Relaxed crystal structures

TiFePd6 (P4/mmm), relaxed in r2SCAN:
{"group": "P4/mmm", "cell": {"a": 3.88, "c": 7.752}, "sites": [["Ti", "1a", 0, 0, 0], ["Fe", "1b", 0, 0, 0.5], ["Pd", "1c", 0.5, 0.5, 0], ["Pd", "1d", 0.5, 0.5, 0.5], ["Pd", "4i", 0, 0.5, 0.2499]]}

Mn4SnSb3 (P-6m2), relaxed in r2SCAN:
{"group": "P-6m2", "cell": {"a": 4.125, "c": 11.629}, "sites": [["Mn", "2g", 0, 0, 0.124], ["Mn", "2g", 0, 0, 0.3745], ["Sn", "1c", "1/3", "2/3", 0], ["Sb", "1d", "1/3", "2/3", 0.5], ["Sb", "2i", "2/3", "1/3", 0.2467]]}

Fe5Si3 (R-3m), relaxed in r2SCAN:
{"group": "R-3m", "cell": {"a": 3.886, "c": 19.129}, "sites": [["Fe", "3a", 0, 0, 0], ["Fe", "6c", 0, 0, 0.1272], ["Fe", "6c", 0, 0, 0.3777], ["Si", "6c", 0, 0, 0.2514], ["Si", "3b", 0, 0, 0.5]]}
